Relaxed structures from a DFT study of CH2CHCHCH2 adsorbed on Ru(10-11)

They can include metastable forms and reference structures, such as a clean host or a free molecule. Learned potentials proposed many of the starting structures, and made any amorphous part.

A slab (C4H6Ru56), relaxed in rev-vdW-DF2 with the first 28 atoms held:
66
Lattice="9.7555 0 0 -4.8777 9.4871 0 0 0 22.5" pbc="T T F"
Ru 3.493 0 6
Ru 8.371 1.355 6
Ru 3.493 2.711 6
Ru -1.385 4.066 6
Ru 3.493 5.421 6
Ru -1.385 6.777 6
Ru 3.493 8.132 6
Ru 0.866 0 6.343
Ru 5.743 1.355 6.343
Ru 0.866 2.711 6.343
Ru 5.744 4.066 6.343
Ru 0.866 5.421 6.343
Ru 5.744 6.777 6.343
Ru 0.866 8.132 6.343
Ru 7.241 0 8.058
Ru 2.363 1.355 8.058
Ru 7.241 2.711 8.058
Ru 2.363 4.066 8.058
Ru -2.515 5.421 8.058
Ru 2.363 6.777 8.058
Ru -2.515 8.132 8.058
Ru 4.614 0 8.401
Ru -0.264 1.355 8.401
Ru 4.614 2.711 8.401
Ru -0.264 4.066 8.401
Ru 4.614 5.421 8.401
Ru -0.264 6.777 8.401
Ru 4.614 8.132 8.401
Ru 1.24 0.009 10.14
Ru 6.099 6.795 10.147
Ru 6.103 1.361 10.158
Ru 1.213 2.713 10.157
Ru 6.089 4.071 10.155
Ru 1.208 5.438 10.161
Ru 1.245 8.13 10.159
Ru 8.362 0.024 10.463
Ru 3.479 1.357 10.48
Ru 8.343 2.72 10.499
Ru 3.463 4.078 10.486
Ru -1.406 5.428 10.492
Ru 3.47 6.779 10.48
Ru -1.382 8.137 10.491
Ru 0.156 1.358 12.139
Ru 5.004 2.733 12.133
Ru 4.995 5.441 12.144
Ru 5.024 8.145 12.129
Ru 4.976 0.003 12.174
Ru 0.128 4.062 12.15
Ru 0.126 6.762 12.173
Ru 2.335 2.734 12.424
Ru 7.209 4.08 12.425
Ru 2.353 5.388 12.423
Ru -2.562 6.765 12.416
Ru 2.345 0.001 12.479
Ru 7.25 1.405 12.466
Ru 2.43 8.128 12.526
C 0.192 8.336 14.145
C -0.7 9.481 14.18
H -0.314 7.341 14.256
C 2.494 9.448 14.334
H 6.893 0.992 14.411
H -1.772 9.223 14.425
C 1.61 8.321 14.5
H 4.489 0.891 14.724
H 3.45 9.417 14.86
H 1.957 7.469 15.095

A slab (C4H6Ru56), relaxed in rev-vdW-DF2 with the first 28 atoms held:
66
Lattice="9.7555 0 0 -4.8777 9.4871 0 0 0 22.5" pbc="T T F"
Ru 3.493 0 6
Ru 8.371 1.355 6
Ru 3.493 2.711 6
Ru -1.385 4.066 6
Ru 3.493 5.421 6
Ru -1.385 6.777 6
Ru 3.493 8.132 6
Ru 0.866 0 6.343
Ru 5.743 1.355 6.343
Ru 0.866 2.711 6.343
Ru 5.744 4.066 6.343
Ru 0.866 5.421 6.343
Ru 5.744 6.777 6.343
Ru 0.866 8.132 6.343
Ru 7.241 0 8.058
Ru 2.363 1.355 8.058
Ru 7.241 2.711 8.058
Ru 2.363 4.066 8.058
Ru -2.515 5.421 8.058
Ru 2.363 6.777 8.058
Ru -2.515 8.132 8.058
Ru 4.614 0 8.401
Ru -0.264 1.355 8.401
Ru 4.614 2.711 8.401
Ru -0.264 4.066 8.401
Ru 4.614 5.421 8.401
Ru -0.264 6.777 8.401
Ru 4.614 8.132 8.401
Ru 6.102 1.35 10.113
Ru 1.218 8.142 10.108
Ru 1.219 0.008 10.171
Ru 1.215 2.707 10.158
Ru 6.105 4.068 10.164
Ru 1.221 5.435 10.15
Ru 6.095 6.792 10.167
Ru 3.477 1.362 10.477
Ru 8.34 2.708 10.49
Ru 3.473 4.076 10.476
Ru -1.417 5.423 10.485
Ru 3.468 6.792 10.497
Ru -1.404 8.133 10.482
Ru 3.463 9.481 10.498
Ru 5.018 0.004 12.128
Ru 4.977 2.721 12.13
Ru 0.156 4.088 12.118
Ru 5.023 5.411 12.132
Ru 0.163 6.798 12.137
Ru 0.16 1.376 12.179
Ru 5.03 8.123 12.2
Ru 2.399 0.005 12.433
Ru 2.37 2.73 12.427
Ru 2.352 5.413 12.42
Ru -2.495 6.772 12.43
Ru 7.18 1.385 12.518
Ru 7.243 4.079 12.468
Ru 2.343 8.118 12.543
H 4.908 8.407 14.125
C 8.471 1.326 14.179
H -0.154 1.453 14.191
C 3.764 8.268 14.171
C 7.917 0.007 14.434
C 7.621 2.501 14.353
H -1.584 3.467 14.438
H 3.555 7.413 14.822
H 6.777 2.426 15.046
H 2.184 9.441 15.116

A slab (C4H6Ru56), relaxed in rev-vdW-DF2 with the first 28 atoms held:
66
Lattice="9.7555 0 0 -4.8777 9.4871 0 0 0 22.5" pbc="T T F"
Ru 3.493 0 6
Ru 8.371 1.355 6
Ru 3.493 2.711 6
Ru -1.385 4.066 6
Ru 3.493 5.421 6
Ru -1.385 6.777 6
Ru 3.493 8.132 6
Ru 0.866 0 6.343
Ru 5.743 1.355 6.343
Ru 0.866 2.711 6.343
Ru 5.744 4.066 6.343
Ru 0.866 5.421 6.343
Ru 5.744 6.777 6.343
Ru 0.866 8.132 6.343
Ru 7.241 0 8.058
Ru 2.363 1.355 8.058
Ru 7.241 2.711 8.058
Ru 2.363 4.066 8.058
Ru -2.515 5.421 8.058
Ru 2.363 6.777 8.058
Ru -2.515 8.132 8.058
Ru 4.614 0 8.401
Ru -0.264 1.355 8.401
Ru 4.614 2.711 8.401
Ru -0.264 4.066 8.401
Ru 4.614 5.421 8.401
Ru -0.264 6.777 8.401
Ru 4.614 8.132 8.401
Ru 1.219 0.009 10.149
Ru 1.227 2.72 10.134
Ru 1.229 5.427 10.133
Ru 1.218 8.136 10.149
Ru 6.1 1.368 10.16
Ru 6.093 4.073 10.165
Ru 6.099 6.776 10.16
Ru 8.349 0.012 10.488
Ru 3.481 1.372 10.492
Ru 8.353 2.721 10.488
Ru 3.478 4.069 10.477
Ru -1.404 5.421 10.487
Ru 3.483 6.771 10.494
Ru -1.41 8.131 10.488
Ru 0.139 1.366 12.145
Ru 0.135 4.073 12.145
Ru 0.139 6.78 12.145
Ru 5.001 8.161 12.134
Ru 0.129 9.469 12.133
Ru 5.03 2.692 12.223
Ru 5.03 5.449 12.219
Ru 7.267 1.315 12.433
Ru 2.313 2.696 12.449
Ru 7.305 4.07 12.434
Ru 2.313 5.451 12.448
Ru -2.492 6.829 12.432
Ru 2.333 8.146 12.422
Ru -2.54 9.485 12.42
C 3.921 3.329 14.072
C 3.925 4.809 14.073
C 5.095 2.541 14.378
H 2.939 2.862 14.399
H 2.951 5.283 14.406
C 5.108 5.588 14.37
H 4.921 1.527 14.747
H 4.945 6.603 14.745
H 5.961 5.088 14.841
H 5.949 3.033 14.856

A slab (C4H6Ru56), relaxed in rev-vdW-DF2 with the first 28 atoms held:
66
Lattice="9.7555 0 0 -4.8777 9.4871 0 0 0 22.5" pbc="T T F"
Ru 3.493 0 6
Ru 8.371 1.355 6
Ru 3.493 2.711 6
Ru -1.385 4.066 6
Ru 3.493 5.421 6
Ru -1.385 6.777 6
Ru 3.493 8.132 6
Ru 0.866 0 6.343
Ru 5.743 1.355 6.343
Ru 0.866 2.711 6.343
Ru 5.744 4.066 6.343
Ru 0.866 5.421 6.343
Ru 5.744 6.777 6.343
Ru 0.866 8.132 6.343
Ru 7.241 0 8.058
Ru 2.363 1.355 8.058
Ru 7.241 2.711 8.058
Ru 2.363 4.066 8.058
Ru -2.515 5.421 8.058
Ru 2.363 6.777 8.058
Ru -2.515 8.132 8.058
Ru 4.614 0 8.401
Ru -0.264 1.355 8.401
Ru 4.614 2.711 8.401
Ru -0.264 4.066 8.401
Ru 4.614 5.421 8.401
Ru -0.264 6.777 8.401
Ru 4.614 8.132 8.401
Ru 1.225 0.001 10.127
Ru 1.224 2.711 10.15
Ru 6.101 4.081 10.149
Ru 6.101 6.793 10.127
Ru 6.099 1.349 10.163
Ru 1.22 5.442 10.164
Ru 1.209 8.139 10.173
Ru 8.356 0.005 10.48
Ru 3.479 1.361 10.478
Ru 8.345 2.713 10.478
Ru 3.471 4.077 10.478
Ru -1.401 5.428 10.476
Ru 3.477 6.783 10.48
Ru -1.422 8.136 10.53
Ru 0.16 1.349 12.14
Ru 5.014 2.737 12.124
Ru 0.137 4.05 12.124
Ru 5.035 5.442 12.141
Ru 4.998 8.14 12.132
Ru 5.031 0.024 12.201
Ru 0.153 6.761 12.204
Ru 7.263 1.376 12.424
Ru 2.343 2.748 12.417
Ru 7.22 4.043 12.413
Ru 2.382 5.412 12.425
Ru 2.389 8.136 12.432
Ru -2.525 6.747 12.546
Ru 2.354 0.051 12.553
C 3.773 0.208 14.232
C -1.117 6.575 14.231
H -0.09 7.051 14.238
H -0.083 9.21 14.234
C -2.229 7.411 14.608
C -2.222 8.865 14.61
H 3.817 1.207 14.671
H -1.081 5.573 14.666
H -3.02 6.944 15.204
H -3.009 9.338 15.206

A slab (C4H6Ru56), relaxed in rev-vdW-DF2 with the first 28 atoms held:
66
Lattice="9.7555 0 0 -4.8777 9.4871 0 0 0 22.5" pbc="T T F"
Ru 3.493 0 6
Ru 8.371 1.355 6
Ru 3.493 2.711 6
Ru -1.385 4.066 6
Ru 3.493 5.421 6
Ru -1.385 6.777 6
Ru 3.493 8.132 6
Ru 0.866 0 6.343
Ru 5.743 1.355 6.343
Ru 0.866 2.711 6.343
Ru 5.744 4.066 6.343
Ru 0.866 5.421 6.343
Ru 5.744 6.777 6.343
Ru 0.866 8.132 6.343
Ru 7.241 0 8.058
Ru 2.363 1.355 8.058
Ru 7.241 2.711 8.058
Ru 2.363 4.066 8.058
Ru -2.515 5.421 8.058
Ru 2.363 6.777 8.058
Ru -2.515 8.132 8.058
Ru 4.614 0 8.401
Ru -0.264 1.355 8.401
Ru 4.614 2.711 8.401
Ru -0.264 4.066 8.401
Ru 4.614 5.421 8.401
Ru -0.264 6.777 8.401
Ru 4.614 8.132 8.401
Ru 1.216 0.012 10.145
Ru 1.217 2.719 10.129
Ru 1.213 8.135 10.148
Ru 6.109 1.367 10.159
Ru 6.102 4.068 10.166
Ru 1.228 5.423 10.153
Ru 6.096 6.789 10.151
Ru 8.348 0.005 10.493
Ru 3.484 1.37 10.482
Ru -1.393 2.708 10.481
Ru 3.474 4.069 10.492
Ru -1.403 5.43 10.479
Ru 3.483 6.769 10.498
Ru -1.41 8.137 10.48
Ru 0.151 1.369 12.141
Ru 0.083 4.077 12.131
Ru 0.134 6.777 12.139
Ru 5.001 8.158 12.147
Ru 0.14 9.471 12.134
Ru 4.994 2.691 12.177
Ru 5.042 5.436 12.166
Ru 2.346 0 12.417
Ru 7.26 1.315 12.436
Ru -2.504 6.853 12.41
Ru 2.338 8.128 12.422
Ru 2.311 2.713 12.504
Ru 7.248 4.1 12.47
Ru 2.347 5.435 12.457
C 5.78 4.435 14.134
C 5.139 3.124 14.296
C 2.644 3.898 14.297
H 5.13 5.328 14.333
C 3.707 2.908 14.376
H 2.969 4.981 14.374
H 6.705 4.601 14.728
H 5.74 2.354 14.796
H 3.435 1.968 14.865
H 1.782 3.726 14.948
